Relaxed structures from a DFT study of these cases:
- a 2-atom Al cluster on α-cristobalite SiO2(101) with 4.9 F per nm²
- a single Al adatom on α-cristobalite SiO2(101) with 4.9 F per nm²
- a 3-atom Al cluster on α-cristobalite SiO2(101) with 4.9 F per nm²
- a 4-atom Al cluster on α-cristobalite SiO2(101) with 4.9 F per nm²
- a 5-atom Al cluster on α-cristobalite SiO2(101) with 4.9 F per nm²
- a 6-atom Al cluster on α-cristobalite SiO2(101) with 4.9 F per nm²

They can include metastable forms and reference structures, such as a clean host or a free molecule. Learned potentials proposed many of the starting structures, and made any amorphous part.

A slab (Al6F8H8O56Si32), relaxed in r2SCAN+rVV10 with the first 40 atoms held:
110
Lattice="12.8567 0 0 -2.0524 12.6918 0 0 0 26.7" pbc="T T F"
H 7.08 2.814 2
H 3.353 5.987 2
H -0.375 9.16 2
H 8.755 12.333 2
H 1.73 0.184 2.474
H 10.859 3.357 2.474
H 7.132 6.53 2.474
H 3.405 9.703 2.474
O 5.86 1.102 3.332
O 2.133 4.275 3.332
O 11.262 7.448 3.332
O 7.535 10.621 3.332
Si 6.589 2.542 3.355
Si 2.862 5.715 3.355
Si -0.866 8.888 3.355
Si 8.264 12.061 3.355
Si 2.254 0.294 3.843
O 9.267 0.518 3.774
Si 11.383 3.467 3.843
O 5.539 3.691 3.774
Si 7.656 6.64 3.843
O 1.812 6.864 3.774
Si 3.929 9.813 3.843
O 10.941 10.037 3.774
O 0 2.816 3.898
O 9.129 5.989 3.898
O 5.402 9.162 3.898
O 1.675 12.335 3.898
Si 5.232 0.017 4.345
O 2.383 1.84 4.29
Si 1.505 3.19 4.345
O 11.512 5.013 4.29
Si 10.634 6.363 4.345
O 7.785 8.186 4.29
Si 6.907 9.536 4.345
O 4.058 11.359 4.29
O 7.806 2.578 4.414
O 4.078 5.75 4.414
O 0.351 8.923 4.414
O 9.48 12.096 4.414
Si 9.104 1.719 4.845
Si 5.376 4.892 4.845
Si 1.649 8.065 4.846
Si 10.778 11.238 4.845
O 10.408 2.672 4.865
O 6.68 5.846 4.865
O 2.953 9.019 4.865
O -0.774 12.192 4.865
O 5.259 0.642 5.835
O 1.534 3.815 5.835
O 10.674 7.007 5.827
O 6.932 10.159 5.836
O 8.903 1.128 6.332
O 5.176 4.301 6.331
O 1.448 7.469 6.33
O 10.573 10.645 6.33
O 9.371 5.263 7.24
Si 4.708 0.365 7.326
O 0.253 2.09 7.318
Si 0.983 3.531 7.324
Si 10.104 6.704 7.303
O 5.623 8.454 7.318
Si 6.375 9.884 7.324
O 1.915 11.62 7.323
O 3.662 1.521 7.736
O -0.07 4.681 7.734
O 9.05 7.848 7.728
O 5.337 11.045 7.737
Si 9.511 1.275 7.824
Si 5.781 4.453 7.823
Si 2.047 7.617 7.825
Si -1.677 10.784 7.823
O 10.984 0.621 7.883
O 7.256 3.799 7.885
O 3.517 6.957 7.902
O -0.203 10.132 7.884
O 9.655 2.833 8.234
O 5.923 6.007 8.238
O 2.191 9.169 8.246
Si 12.49 0.985 8.313
Si 8.772 4.172 8.263
Si 5.026 7.338 8.314
Si 1.303 10.507 8.312
O -1.539 12.334 8.256
O 5.924 0.405 8.386
O 2.196 3.576 8.385
O 11.304 6.724 8.381
O 7.592 9.909 8.383
O 8.535 0.49 8.829
Si 3.499 2.726 8.799
O 4.797 3.674 8.826
Si -0.241 5.887 8.794
O 1.053 6.841 8.826
Si 8.894 9.054 8.791
O 10.2 9.991 8.824
Si 5.176 12.248 8.804
F 8.854 4.819 9.699
F 12.523 1.563 9.775
F 5.069 7.907 9.778
F 1.33 11.073 9.777
F 3.291 2.141 10.236
F -0.446 5.304 10.233
F 8.69 8.463 10.227
F 4.967 11.647 10.234
Al 6.849 2.61 11.695
Al 9.532 3.142 12.487
Al 7.484 5.197 12.722
Al 8.02 1.473 13.696
Al 5.975 3.54 13.949
Al 8.628 4.055 14.737

A slab (Al6F8H8O56Si32, net moment 2 μB), relaxed in r2SCAN+rVV10 with the first 40 atoms held:
110
Lattice="12.8567 0 0 -2.0524 12.6918 0 0 0 26.7" pbc="T T F"
H 7.08 2.814 2
H 3.353 5.987 2
H -0.375 9.16 2
H 8.755 12.333 2
H 1.73 0.184 2.474
H 10.859 3.357 2.474
H 7.132 6.53 2.474
H 3.405 9.703 2.474
O 5.86 1.102 3.332
O 2.133 4.275 3.332
O 11.262 7.448 3.332
O 7.535 10.621 3.332
Si 6.589 2.542 3.355
Si 2.862 5.715 3.355
Si -0.866 8.888 3.355
Si 8.264 12.061 3.355
Si 2.254 0.294 3.843
O 9.267 0.518 3.774
Si 11.383 3.467 3.843
O 5.539 3.691 3.774
Si 7.656 6.64 3.843
O 1.812 6.864 3.774
Si 3.929 9.813 3.843
O 10.941 10.037 3.774
O 0 2.816 3.898
O 9.129 5.989 3.898
O 5.402 9.162 3.898
O 1.675 12.335 3.898
Si 5.232 0.017 4.345
O 2.383 1.84 4.29
Si 1.505 3.19 4.345
O 11.512 5.013 4.29
Si 10.634 6.363 4.345
O 7.785 8.186 4.29
Si 6.907 9.536 4.345
O 4.058 11.359 4.29
O 7.806 2.578 4.414
O 4.078 5.75 4.414
O 0.351 8.923 4.414
O 9.48 12.096 4.414
Si 9.103 1.718 4.846
Si 5.376 4.891 4.846
Si 1.649 8.064 4.846
Si 10.778 11.238 4.846
O 10.408 2.674 4.867
O 6.68 5.847 4.867
O 2.953 9.02 4.867
O -0.774 12.192 4.867
O 5.262 0.645 5.835
O 1.547 3.838 5.826
O 10.661 6.99 5.835
O 6.938 10.164 5.835
O 8.902 1.124 6.332
O 5.176 4.295 6.332
O 1.444 7.471 6.332
O 10.575 10.646 6.332
O 0.257 2.084 7.242
Si 4.72 0.361 7.327
Si 0.982 3.529 7.304
O 9.364 5.278 7.324
Si 10.111 6.712 7.326
O 5.657 8.447 7.329
Si 6.394 9.885 7.329
O 1.944 11.608 7.329
O 3.663 1.505 7.746
O -0.076 4.668 7.734
O 9.07 7.869 7.745
O 5.345 11.038 7.746
Si 9.521 1.277 7.819
Si 5.784 4.441 7.824
Si 2.06 7.607 7.821
Si -1.661 10.794 7.819
O 10.994 0.621 7.88
O 7.254 3.779 7.897
O 3.535 6.955 7.876
O -0.189 10.137 7.876
O 9.662 2.83 8.24
O 5.932 5.994 8.245
O -1.518 12.349 8.239
Si 12.508 0.999 8.269
Si 8.762 4.16 8.314
Si 5.039 7.33 8.31
O 2.199 9.157 8.257
Si 1.316 10.499 8.314
O 5.938 0.414 8.384
O 2.185 3.557 8.38
O 11.333 6.742 8.381
O 7.612 9.933 8.386
O 8.544 0.499 8.834
Si 3.496 2.72 8.797
O 4.795 3.667 8.832
Si -0.226 5.881 8.792
O 1.085 6.813 8.827
Si 8.913 9.08 8.805
O 10.226 10.008 8.832
Si 5.187 12.252 8.799
F 12.58 1.644 9.703
F 8.799 4.721 9.783
F 5.061 7.893 9.778
F 1.338 11.069 9.779
F 3.287 2.143 10.24
F -0.439 5.298 10.231
F 8.702 8.491 10.241
F 4.977 11.675 10.242
Al 8.173 12.504 12.046
Al 10.523 11.456 12.232
Al 11.193 2.141 12.861
Al 0.708 1.099 13.003
Al 10.294 0.398 14.622
Al 10.619 12.085 14.8

A slab (Al6F8H8O56Si32), relaxed in r2SCAN+rVV10 with the first 40 atoms held:
110
Lattice="12.8567 0 0 -2.0524 12.6918 0 0 0 26.7" pbc="T T F"
H 7.08 2.814 2
H 3.353 5.987 2
H -0.375 9.16 2
H 8.755 12.333 2
H 1.73 0.184 2.474
H 10.859 3.357 2.474
H 7.132 6.53 2.474
H 3.405 9.703 2.474
O 5.86 1.102 3.332
O 2.133 4.275 3.332
O 11.262 7.448 3.332
O 7.535 10.621 3.332
Si 6.589 2.542 3.355
Si 2.862 5.715 3.355
Si -0.866 8.888 3.355
Si 8.264 12.061 3.355
Si 2.254 0.294 3.843
O 9.267 0.518 3.774
Si 11.383 3.467 3.843
O 5.539 3.691 3.774
Si 7.656 6.64 3.843
O 1.812 6.864 3.774
Si 3.929 9.813 3.843
O 10.941 10.037 3.774
O 0 2.816 3.898
O 9.129 5.989 3.898
O 5.402 9.162 3.898
O 1.675 12.335 3.898
Si 5.232 0.017 4.345
O 2.383 1.84 4.29
Si 1.505 3.19 4.345
O 11.512 5.013 4.29
Si 10.634 6.363 4.345
O 7.785 8.186 4.29
Si 6.907 9.536 4.345
O 4.058 11.359 4.29
O 7.806 2.578 4.414
O 4.078 5.75 4.414
O 0.351 8.923 4.414
O 9.48 12.096 4.414
Si 9.104 1.719 4.845
Si 5.376 4.893 4.845
Si 1.648 8.064 4.845
Si 10.779 11.236 4.845
O 10.408 2.674 4.867
O 6.681 5.847 4.866
O 2.954 9.015 4.863
O -0.778 12.196 4.864
O 5.264 0.652 5.831
O 1.535 3.821 5.833
O 10.667 6.998 5.831
O 6.934 10.169 5.833
O 8.91 1.13 6.335
O 5.183 4.308 6.337
O 1.443 7.438 6.316
O 10.583 10.634 6.327
Si 4.709 0.405 7.326
Si 0.988 3.589 7.331
O 9.371 5.322 7.346
Si 10.118 6.753 7.326
Si 6.391 9.927 7.331
O 0.228 2.164 7.365
O 5.638 8.501 7.362
O 1.904 11.68 7.372
O 3.686 1.594 7.718
O -0.038 4.768 7.728
O 9.077 7.919 7.724
O 5.36 11.1 7.734
Si 9.526 1.303 7.821
Si 5.798 4.485 7.823
Si 2.072 7.66 7.79
Si -1.622 10.801 7.802
O 10.993 0.637 7.9
O 7.265 3.818 7.899
O 3.531 6.962 7.866
O -0.162 10.133 7.861
O 2.252 9.218 8.124
O 9.675 2.861 8.219
O 5.946 6.042 8.225
O -1.498 12.371 8.175
Si 12.507 0.997 8.307
Si 8.774 4.189 8.318
Si 5.024 7.359 8.315
O 5.935 0.47 8.383
O 2.205 3.634 8.39
O 11.332 6.805 8.389
O 7.619 9.979 8.378
Si 1.337 10.549 8.417
O 8.54 0.552 8.849
Si 3.515 2.786 8.787
Si -0.208 5.971 8.791
O 1.083 6.93 8.842
Si 8.924 9.127 8.784
O 10.235 10.057 8.833
Si 5.183 12.306 8.79
O 4.812 3.732 8.851
F 12.559 1.499 9.803
F 8.814 4.724 9.796
F 5.022 7.89 9.796
F 3.303 2.185 10.225
F -0.405 5.374 10.23
F 8.719 8.54 10.226
F 4.96 11.721 10.233
Al 1.289 11.05 10.802
Al -0.615 12.217 12.069
Al -1.312 9.812 12.189
Al 3.133 9.944 12.302
Al 0.95 8.52 12.369
F 4.738 9.609 12.479
Al 1.121 11.001 13.446

A slab (Al6F8H8O56Si32), relaxed in r2SCAN+rVV10 with the first 40 atoms held:
110
Lattice="12.8567 0 0 -2.0524 12.6918 0 0 0 26.7" pbc="T T F"
H 7.08 2.814 2
H 3.353 5.987 2
H -0.375 9.16 2
H 8.755 12.333 2
H 1.73 0.184 2.474
H 10.859 3.357 2.474
H 7.132 6.53 2.474
H 3.405 9.703 2.474
O 5.86 1.102 3.332
O 2.133 4.275 3.332
O 11.262 7.448 3.332
O 7.535 10.621 3.332
Si 6.589 2.542 3.355
Si 2.862 5.715 3.355
Si -0.866 8.888 3.355
Si 8.264 12.061 3.355
Si 2.254 0.294 3.843
O 9.267 0.518 3.774
Si 11.383 3.467 3.843
O 5.539 3.691 3.774
Si 7.656 6.64 3.843
O 1.812 6.864 3.774
Si 3.929 9.813 3.843
O 10.941 10.037 3.774
O 0 2.816 3.898
O 9.129 5.989 3.898
O 5.402 9.162 3.898
O 1.675 12.335 3.898
Si 5.232 0.017 4.345
O 2.383 1.84 4.29
Si 1.505 3.19 4.345
O 11.512 5.013 4.29
Si 10.634 6.363 4.345
O 7.785 8.186 4.29
Si 6.907 9.536 4.345
O 4.058 11.359 4.29
O 7.806 2.578 4.414
O 4.078 5.75 4.414
O 0.351 8.923 4.414
O 9.48 12.096 4.414
Si 9.103 1.719 4.846
Si 5.376 4.892 4.845
Si 1.65 8.065 4.847
Si 10.779 11.238 4.846
O 10.408 2.673 4.865
O 6.68 5.846 4.865
O 2.954 9.019 4.864
O -0.775 12.193 4.865
O 5.271 0.665 5.825
O 1.534 3.809 5.836
O 10.66 6.987 5.836
O 6.933 10.162 5.835
O 8.897 1.125 6.33
O 5.168 4.299 6.33
O 1.451 7.477 6.336
O 10.58 10.647 6.333
O 1.902 11.616 7.229
Si 4.692 0.363 7.299
O 0.207 2.116 7.325
Si 0.968 3.542 7.322
O 9.356 5.275 7.317
Si 10.1 6.709 7.322
O 5.638 8.44 7.311
Si 6.372 9.88 7.319
O 3.641 1.511 7.722
O -0.063 4.717 7.713
O 9.052 7.868 7.727
O 5.321 11.031 7.731
Si 9.491 1.274 7.827
Si 5.768 4.442 7.824
Si 2.048 7.635 7.831
Si -1.677 10.803 7.828
O 10.96 0.614 7.907
O 7.241 3.787 7.891
O 3.517 6.975 7.915
O -0.204 10.153 7.907
O 9.636 2.826 8.248
O 2.193 9.192 8.238
O -1.545 12.357 8.246
Si 12.468 0.997 8.319
Si 8.748 4.164 8.312
O 5.908 5.993 8.252
Si 5.031 7.338 8.318
Si 1.314 10.536 8.273
O 5.888 0.379 8.381
O 2.178 3.566 8.389
O 11.306 6.747 8.392
O 7.583 9.92 8.386
O 8.495 0.499 8.827
Si 3.483 2.712 8.792
O 4.785 3.655 8.825
Si -0.239 5.905 8.794
O 1.056 6.86 8.836
Si 8.892 9.075 8.786
O 10.189 10.018 8.825
Si 5.149 12.237 8.791
F 1.417 11.2 9.696
F 12.509 1.565 9.784
F 8.782 4.738 9.774
F 5.098 7.922 9.776
F 3.282 2.117 10.226
F -0.435 5.279 10.216
F 8.675 8.472 10.222
F 4.946 11.646 10.229
Al 1.41 7.976 12.112
Al 10.938 11.073 12.335
Al -0.967 8.379 12.697
Al 0.494 10.644 12.762
Al 2.945 9.835 12.88
Al 9.443 9.149 13.061

A slab (Al6F8H8O56Si32), relaxed in r2SCAN+rVV10 with the first 40 atoms held:
110
Lattice="12.8567 0 0 -2.0524 12.6918 0 0 0 26.7" pbc="T T F"
H 7.08 2.814 2
H 3.353 5.987 2
H -0.375 9.16 2
H 8.755 12.333 2
H 1.73 0.184 2.474
H 10.859 3.357 2.474
H 7.132 6.53 2.474
H 3.405 9.703 2.474
O 5.86 1.102 3.332
O 2.133 4.275 3.332
O 11.262 7.448 3.332
O 7.535 10.621 3.332
Si 6.589 2.542 3.355
Si 2.862 5.715 3.355
Si -0.866 8.888 3.355
Si 8.264 12.061 3.355
Si 2.254 0.294 3.843
O 9.267 0.518 3.774
Si 11.383 3.467 3.843
O 5.539 3.691 3.774
Si 7.656 6.64 3.843
O 1.812 6.864 3.774
Si 3.929 9.813 3.843
O 10.941 10.037 3.774
O 0 2.816 3.898
O 9.129 5.989 3.898
O 5.402 9.162 3.898
O 1.675 12.335 3.898
Si 5.232 0.017 4.345
O 2.383 1.84 4.29
Si 1.505 3.19 4.345
O 11.512 5.013 4.29
Si 10.634 6.363 4.345
O 7.785 8.186 4.29
Si 6.907 9.536 4.345
O 4.058 11.359 4.29
O 7.806 2.578 4.414
O 4.078 5.75 4.414
O 0.351 8.923 4.414
O 9.48 12.096 4.414
Si 9.104 1.719 4.846
Si 5.376 4.892 4.847
Si 1.649 8.064 4.846
Si 10.778 11.237 4.846
O 10.408 2.673 4.866
O 6.68 5.847 4.865
O 2.953 9.02 4.865
O -0.774 12.192 4.866
O 5.26 0.64 5.836
O 1.529 3.816 5.835
O 10.672 7.01 5.825
O 6.934 10.159 5.836
O 8.9 1.129 6.333
O 5.177 4.301 6.334
O 1.447 7.471 6.331
O 10.572 10.646 6.332
O 9.348 5.272 7.227
Si 4.691 0.367 7.321
O 0.227 2.099 7.314
Si 0.964 3.538 7.32
Si 10.088 6.711 7.298
O 5.6 8.46 7.314
Si 6.362 9.886 7.32
O 1.888 11.627 7.313
O 3.65 1.532 7.719
O -0.084 4.694 7.726
O 9.037 7.86 7.718
O 5.33 11.059 7.72
Si 9.499 1.287 7.828
Si 5.771 4.46 7.832
Si 2.035 7.624 7.83
Si -1.69 10.792 7.829
O 10.966 0.624 7.909
O 7.243 3.804 7.911
O 3.503 6.961 7.921
O -0.219 10.135 7.904
O 9.646 2.846 8.231
O 5.911 6.015 8.242
O 2.182 9.179 8.242
Si 12.478 0.994 8.32
Si 8.762 4.185 8.264
Si 5.014 7.346 8.321
Si 1.29 10.514 8.314
O -1.549 12.344 8.251
O 5.894 0.398 8.395
O 2.174 3.579 8.386
O 11.281 6.725 8.383
O 7.568 9.907 8.392
O 8.507 0.515 8.832
Si 3.483 2.734 8.785
O 4.779 3.681 8.83
Si -0.257 5.896 8.792
O 1.032 6.855 8.827
Si 8.878 9.059 8.79
O 10.176 10.007 8.825
Si 5.161 12.257 8.789
F 8.871 4.846 9.693
F 12.527 1.575 9.778
F 5.071 7.924 9.781
F 1.34 11.09 9.775
F 3.268 2.126 10.217
F -0.46 5.302 10.227
F 8.678 8.459 10.224
F 4.969 11.632 10.219
Al 5.326 1.819 12.504
Al 8.172 2.116 12.467
Al 9.194 4.373 12.516
Al 6.3 4.086 12.708
Al 4.859 12.624 13.087
Al 7.648 6.124 13.512

A slab (Al6F8H8O56Si32), relaxed in r2SCAN+rVV10 with the first 40 atoms held:
110
Lattice="12.8567 0 0 -2.0524 12.6918 0 0 0 26.7" pbc="T T F"
H 7.08 2.814 2
H 3.353 5.987 2
H -0.375 9.16 2
H 8.755 12.333 2
H 1.73 0.184 2.474
H 10.859 3.357 2.474
H 7.132 6.53 2.474
H 3.405 9.703 2.474
O 5.86 1.102 3.332
O 2.133 4.275 3.332
O 11.262 7.448 3.332
O 7.535 10.621 3.332
Si 6.589 2.542 3.355
Si 2.862 5.715 3.355
Si -0.866 8.888 3.355
Si 8.264 12.061 3.355
Si 2.254 0.294 3.843
O 9.267 0.518 3.774
Si 11.383 3.467 3.843
O 5.539 3.691 3.774
Si 7.656 6.64 3.843
O 1.812 6.864 3.774
Si 3.929 9.813 3.843
O 10.941 10.037 3.774
O 0 2.816 3.898
O 9.129 5.989 3.898
O 5.402 9.162 3.898
O 1.675 12.335 3.898
Si 5.232 0.017 4.345
O 2.383 1.84 4.29
Si 1.505 3.19 4.345
O 11.512 5.013 4.29
Si 10.634 6.363 4.345
O 7.785 8.186 4.29
Si 6.907 9.536 4.345
O 4.058 11.359 4.29
O 7.806 2.578 4.414
O 4.078 5.75 4.414
O 0.351 8.923 4.414
O 9.48 12.096 4.414
Si 9.104 1.719 4.846
Si 5.376 4.892 4.845
Si 1.649 8.065 4.846
Si 10.778 11.238 4.846
O 10.408 2.673 4.866
O 6.68 5.846 4.866
O 2.953 9.019 4.866
O -0.774 12.192 4.866
O 5.261 0.641 5.836
O 1.535 3.817 5.835
O 10.67 7.002 5.829
O 6.937 10.161 5.835
O 8.901 1.129 6.332
O 5.174 4.3 6.332
O 1.446 7.469 6.331
O 10.573 10.645 6.331
Si 4.704 0.361 7.325
O 0.244 2.091 7.31
Si 0.977 3.531 7.322
O 9.366 5.261 7.257
Si 10.101 6.702 7.308
O 5.622 8.446 7.302
Si 6.37 9.88 7.319
O 1.905 11.619 7.314
O 3.659 1.52 7.735
O -0.074 4.683 7.733
O 9.048 7.849 7.728
O 5.325 11.037 7.727
Si 9.505 1.271 7.826
Si 5.777 4.453 7.825
Si 2.044 7.617 7.826
Si -1.681 10.786 7.825
O 10.979 0.618 7.89
O 7.25 3.797 7.895
O 3.514 6.956 7.904
O -0.209 10.129 7.894
O 9.647 2.828 8.243
O 5.92 6.006 8.242
O 2.189 9.17 8.246
Si 12.487 0.987 8.31
Si 8.766 4.17 8.28
Si 5.024 7.34 8.308
Si 1.299 10.507 8.31
O -1.54 12.337 8.254
O 5.914 0.394 8.391
O 2.187 3.571 8.388
O 11.302 6.727 8.385
O 7.58 9.903 8.387
O 8.529 0.477 8.823
Si 3.494 2.724 8.798
O 4.79 3.676 8.829
Si -0.243 5.888 8.795
O 1.052 6.841 8.828
Si 8.888 9.056 8.792
O 10.189 10 8.825
Si 5.169 12.236 8.8
F 8.842 4.809 9.719
F 12.526 1.57 9.771
F 5.073 7.921 9.768
F 1.337 11.081 9.773
F 3.291 2.138 10.236
F -0.446 5.301 10.233
F 8.688 8.464 10.229
F 4.966 11.622 10.227
Al 6.761 2.697 11.733
Al 9.523 2.495 12.216
Al 8.004 4.791 13.148
Al 7.832 0.922 13.29
Al 6.347 3.207 14.264
Al 9.057 3.019 14.734

A slab (Al6F8H8O56Si32), relaxed in r2SCAN+rVV10 with the first 40 atoms held:
110
Lattice="12.8567 0 0 -2.0524 12.6918 0 0 0 26.7" pbc="T T F"
H 7.08 2.814 2
H 3.353 5.987 2
H -0.375 9.16 2
H 8.755 12.333 2
H 1.73 0.184 2.474
H 10.859 3.357 2.474
H 7.132 6.53 2.474
H 3.405 9.703 2.474
O 5.86 1.102 3.332
O 2.133 4.275 3.332
O 11.262 7.448 3.332
O 7.535 10.621 3.332
Si 6.589 2.542 3.355
Si 2.862 5.715 3.355
Si -0.866 8.888 3.355
Si 8.264 12.061 3.355
Si 2.254 0.294 3.843
O 9.267 0.518 3.774
Si 11.383 3.467 3.843
O 5.539 3.691 3.774
Si 7.656 6.64 3.843
O 1.812 6.864 3.774
Si 3.929 9.813 3.843
O 10.941 10.037 3.774
O 0 2.816 3.898
O 9.129 5.989 3.898
O 5.402 9.162 3.898
O 1.675 12.335 3.898
Si 5.232 0.017 4.345
O 2.383 1.84 4.29
Si 1.505 3.19 4.345
O 11.512 5.013 4.29
Si 10.634 6.363 4.345
O 7.785 8.186 4.29
Si 6.907 9.536 4.345
O 4.058 11.359 4.29
O 7.806 2.578 4.414
O 4.078 5.75 4.414
O 0.351 8.923 4.414
O 9.48 12.096 4.414
Si 9.105 1.719 4.846
Si 5.376 4.892 4.846
Si 1.649 8.065 4.846
Si 10.778 11.238 4.846
O 10.408 2.675 4.866
O 6.68 5.846 4.867
O 2.953 9.019 4.866
O -0.774 12.192 4.866
O 5.26 0.644 5.835
O 1.544 3.832 5.828
O 10.661 6.988 5.836
O 6.933 10.163 5.835
O 8.911 1.126 6.332
O 5.173 4.297 6.331
O 1.443 7.471 6.331
O 10.574 10.645 6.331
O 0.234 2.094 7.249
Si 4.7 0.359 7.321
Si 0.971 3.533 7.305
O 9.345 5.282 7.313
Si 10.099 6.712 7.323
O 5.636 8.447 7.315
Si 6.375 9.885 7.324
O 1.911 11.612 7.308
O 3.649 1.512 7.731
O -0.082 4.681 7.724
O 9.061 7.875 7.733
O 5.326 11.038 7.735
Si 9.506 1.28 7.83
Si 5.771 4.445 7.827
Si 2.047 7.614 7.824
Si -1.675 10.795 7.823
O 10.981 0.628 7.908
O 7.241 3.784 7.905
O 3.52 6.958 7.891
O -0.206 10.134 7.891
O 9.648 2.836 8.239
O 5.917 5.998 8.246
O -1.527 12.351 8.234
Si 12.5 1.001 8.277
Si 8.75 4.167 8.312
Si 5.028 7.336 8.31
O 2.187 9.165 8.251
Si 1.303 10.506 8.309
O 5.907 0.398 8.389
O 2.169 3.555 8.385
O 11.312 6.736 8.388
O 7.589 9.923 8.387
O 8.509 0.503 8.821
Si 3.482 2.717 8.794
O 4.777 3.67 8.828
Si -0.239 5.884 8.791
O 1.063 6.827 8.826
Si 8.895 9.078 8.801
O 10.198 10.019 8.832
Si 5.164 12.244 8.799
F -0.253 1.636 9.717
F 8.797 4.741 9.776
F 5.063 7.909 9.774
F 1.342 11.087 9.769
F 3.279 2.13 10.233
F -0.442 5.288 10.227
F 8.691 8.48 10.234
F 4.953 11.654 10.234
Al 8.704 12.073 11.746
Al 10.348 2.134 12.217
Al -0.062 0.816 13.084
Al 8.957 0.329 13.354
Al 9.341 11.721 14.251
Al 10.994 1.735 14.71

A slab (Al6F8H8O56Si32), relaxed in r2SCAN+rVV10 with the first 40 atoms held:
110
Lattice="12.8567 0 0 -2.0524 12.6918 0 0 0 26.7" pbc="T T F"
H 7.08 2.814 2
H 3.353 5.987 2
H -0.375 9.16 2
H 8.755 12.333 2
H 1.73 0.184 2.474
H 10.859 3.357 2.474
H 7.132 6.53 2.474
H 3.405 9.703 2.474
O 5.86 1.102 3.332
O 2.133 4.275 3.332
O 11.262 7.448 3.332
O 7.535 10.621 3.332
Si 6.589 2.542 3.355
Si 2.862 5.715 3.355
Si -0.866 8.888 3.355
Si 8.264 12.061 3.355
Si 2.254 0.294 3.843
O 9.267 0.518 3.774
Si 11.383 3.467 3.843
O 5.539 3.691 3.774
Si 7.656 6.64 3.843
O 1.812 6.864 3.774
Si 3.929 9.813 3.843
O 10.941 10.037 3.774
O 0 2.816 3.898
O 9.129 5.989 3.898
O 5.402 9.162 3.898
O 1.675 12.335 3.898
Si 5.232 0.017 4.345
O 2.383 1.84 4.29
Si 1.505 3.19 4.345
O 11.512 5.013 4.29
Si 10.634 6.363 4.345
O 7.785 8.186 4.29
Si 6.907 9.536 4.345
O 4.058 11.359 4.29
O 7.806 2.578 4.414
O 4.078 5.75 4.414
O 0.351 8.923 4.414
O 9.48 12.096 4.414
Si 9.104 1.72 4.844
Si 5.376 4.891 4.846
Si 1.649 8.063 4.845
Si 10.779 11.238 4.845
O 10.408 2.674 4.866
O 6.682 5.843 4.862
O 2.95 9.023 4.865
O -0.774 12.193 4.866
O 5.26 0.645 5.835
O 1.536 3.825 5.831
O 10.665 6.997 5.832
O 6.938 10.166 5.833
O 8.909 1.134 6.335
O 5.178 4.276 6.321
O 1.447 7.457 6.325
O 10.584 10.649 6.335
Si 4.709 0.406 7.332
O 0.234 2.148 7.341
Si 0.985 3.577 7.325
Si 10.115 6.753 7.326
Si 6.374 9.912 7.325
O 9.363 5.325 7.353
O 5.62 8.496 7.364
O 1.895 11.675 7.36
O 3.682 1.584 7.731
O -0.053 4.745 7.726
O 9.082 7.925 7.725
O 5.356 11.106 7.714
Si 9.521 1.309 7.821
Si 5.794 4.495 7.802
Si 2.093 7.626 7.8
Si -1.661 10.82 7.822
O 10.988 0.642 7.901
O 7.255 3.801 7.889
O 3.55 6.954 7.87
O -0.196 10.151 7.907
O 9.669 2.866 8.224
O 5.968 6.051 8.15
O 2.223 9.194 8.176
O -1.512 12.378 8.222
Si 12.497 1.015 8.316
Si 8.756 4.187 8.313
Si 1.32 10.513 8.311
O 5.925 0.448 8.392
O 2.197 3.624 8.388
O 11.336 6.801 8.382
Si 5.046 7.38 8.426
O 7.596 9.973 8.388
O 8.533 0.556 8.846
Si 3.515 2.791 8.791
O 4.804 3.748 8.837
Si -0.214 5.951 8.786
O 1.092 6.891 8.839
Si 8.903 9.125 8.787
O 10.203 10.07 8.846
Si 5.186 12.297 8.785
F 12.537 1.557 9.792
F 8.784 4.724 9.796
F 1.379 11.009 9.804
F 3.312 2.204 10.233
F -0.425 5.367 10.227
F 8.692 8.527 10.225
F 4.994 11.69 10.223
Al 4.899 8.004 10.783
Al 6.207 6.146 12.095
Al 2.377 7.317 12.154
Al 3.549 9.645 12.235
Al 3.891 5.222 12.367
F 3.024 11.195 12.434
Al 4.774 7.735 13.411
